Relaxed surfaces of PbSb3Dy4 (Pm-3m)

Miller indices refer to the conventional cell with roughly a = 6.2 Å. A slab's termination, or an adsorbate's site, needn't be the most stable one. Unless it was free, the lattice is the bulk crystal's, which may come from another functional.

A (100) slab (12 Dy, 3 Pb and 9 Sb atoms), relaxed in r2SCAN with the first 8 atoms held:
24
Lattice="6.2035 0 0 0 6.2035 0 0 0 30.8487" pbc="T T F"
Pb 0 0 13.873
Dy 3.102 0 13.873
Dy 0 3.102 13.873
Sb 3.102 3.102 13.873
Dy 0 0 16.975
Sb 3.102 0 16.975
Sb 0 3.102 16.975
Dy 3.102 3.102 16.975
Pb 0 0 7.54
Sb 3.102 3.102 7.558
Dy 3.102 0 7.785
Dy 0 3.102 7.785
Dy 3.102 3.102 10.748
Dy 0 0 10.75
Sb 3.102 0 10.8
Sb 0 3.102 10.8
Pb 0 0 20.033
Dy 3.102 0 20.11
Dy 0 3.102 20.11
Sb 3.102 3.102 20.054
Dy 3.102 3.102 23.049
Dy 0 0 23.092
Sb 3.102 0 23.284
Sb 0 3.102 23.284
